Relaxed structures: KTaO3/KNb0.75Sb0.25O3 on Ba0.5Ca0.5Hf0.5Sn0.5O3(001)

Each layer is strained to the substrate's lattice, and an alloy is one ordered cell. In a superlattice, the layers' middles were held while the interfaces relaxed.

Bulk KTaO3, strained in its (001) plane, started from a⁻a⁻c⁻ tilts (KTaO3), relaxed in r2SCAN:
{"group": "P4/mmm", "cell": {"a": 4.063, "c": 3.965}, "sites": [["K", "1d", 0.5, 0.5, 0.5], ["O", "1b", 0, 0, 0.5], ["O", "2f", 0, 0.5, 0], ["Ta", "1a", 0, 0, 0]]}

Bulk KNb0.75Sb0.25O3, strained in its (001) plane, started from a⁻a⁻c⁻ tilts (KNb0.75Sb0.25O3), relaxed in r2SCAN:
{"group": "P4/mmm", "cell": {"a": 5.746, "c": 7.919}, "sites": [["K", "4i", 0, 0.5, 0.2494], ["Nb", "1a", 0, 0, 0], ["Nb", "1b", 0, 0, 0.5], ["Nb", "1c", 0.5, 0.5, 0], ["O", "2g", 0, 0, 0.25], ["O", "2h", 0.5, 0.5, 0.2498], ["O", "4j", 0.25, 0.25, 0], ["O", "4k", 0.2497, 0.2497, 0.5], ["Sb", "1d", 0.5, 0.5, 0.5]]}

A superlattice of the two layers (24 K, 8 Nb, 72 O, 3 Sb and 13 Ta atoms), relaxed in r2SCAN:
120
Lattice="5.746 0 0 0 5.746 0 0.0001 0.0007 47.5507" pbc="T T T"
Nb 0 0 0.001
Ta 2.873 2.873 -0.003
O 0 0 1.971
K 2.873 0 1.976
K 0 2.873 1.976
O 2.873 2.873 1.985
Nb 0 0 3.962
O 1.433 1.433 3.96
O 4.313 1.433 3.96
Sb 2.873 2.873 3.957
O 1.433 4.313 3.96
O 4.313 4.313 3.96
O 0 0 5.939
K 2.873 0 5.944
K 0 2.873 5.944
O 2.873 2.873 5.94
Nb 0 0 7.919
O 1.437 1.437 7.919
O 4.309 1.437 7.919
Nb 2.873 2.873 7.919
O 1.437 4.31 7.919
O 4.309 4.31 7.919
O 0 0 9.898
K 2.873 0 9.894
K 0 2.873 9.893
O 2.873 2.873 9.897
Nb 0 0 11.878
O 1.435 1.435 11.878
O 4.311 1.435 11.878
Sb 2.873 2.873 11.878
O 1.435 4.312 11.878
O 4.311 4.312 11.878
O 0 0 13.857
K 2.873 0.001 13.862
K 0 2.874 13.863
O 2.873 2.874 13.859
Nb 0 0.001 15.838
O 1.437 1.437 15.838
O 4.31 1.437 15.838
Nb 2.873 2.874 15.838
O 1.437 4.31 15.838
O 4.309 4.31 15.838
O 0 0.001 17.819
K 2.873 0 17.813
K 0 2.874 17.814
O 2.873 2.874 17.817
Nb 0 0.001 19.797
O 1.434 1.434 19.797
O 4.312 1.434 19.797
Sb 2.873 2.874 19.8
O 1.434 4.313 19.797
O 4.312 4.313 19.797
O 0 0.001 21.786
K 2.873 0.001 21.776
K 0 2.874 21.777
O 2.873 2.874 21.774
Ta 0 0.001 23.758
O 1.436 1.437 23.763
O 4.31 1.437 23.763
Ta 2.873 2.874 23.76
O 1.436 4.311 23.763
O 4.31 4.311 23.763
O 0 0.001 25.748
K 2.873 0.001 25.74
K 0 2.874 25.74
O 2.873 2.874 25.731
Ta 0 0.001 27.721
O 1.438 1.438 27.724
O 4.308 1.438 27.724
Ta 2.873 2.874 27.726
O 1.438 4.309 27.724
O 4.308 4.309 27.724
O 0 0.001 29.708
K 2.873 0.001 29.706
K 0 2.874 29.706
O 2.873 2.874 29.704
Ta 0 0.001 31.689
O 1.437 1.437 31.689
O 4.31 1.437 31.689
Ta 2.873 2.874 31.689
O 1.437 4.31 31.689
O 4.31 4.31 31.689
O 0 0.001 33.672
K 2.873 0.001 33.672
K 0 2.874 33.672
O 2.873 2.874 33.672
Ta 0 0.001 35.655
O 1.437 1.437 35.655
O 4.31 1.437 35.655
Ta 2.873 2.874 35.655
O 1.437 4.31 35.655
O 4.31 4.31 35.655
O 0 0.001 37.637
K 2.873 0.001 37.637
K 0 2.874 37.637
O 2.873 2.874 37.637
Ta 0 0.001 39.622
O 1.437 1.438 39.62
O 4.309 1.438 39.62
Ta 2.873 2.874 39.619
O 1.437 4.31 39.62
O 4.309 4.31 39.62
O 0 0.001 41.6
K 2.873 0.001 41.603
K 0 2.874 41.603
O 2.873 2.874 41.605
Ta 0 0.001 43.587
O 1.438 1.438 43.585
O 4.309 1.438 43.585
Ta 2.873 2.874 43.583
O 1.438 4.309 43.585
O 4.309 4.309 43.585
O 0 0.001 45.559
K 2.873 0.001 45.572
K 0 2.874 45.572
O 2.873 2.874 45.576
O 1.439 1.44 47.546
O 4.308 1.439 47.546
O 1.439 4.308 47.546
O 4.308 4.308 47.546
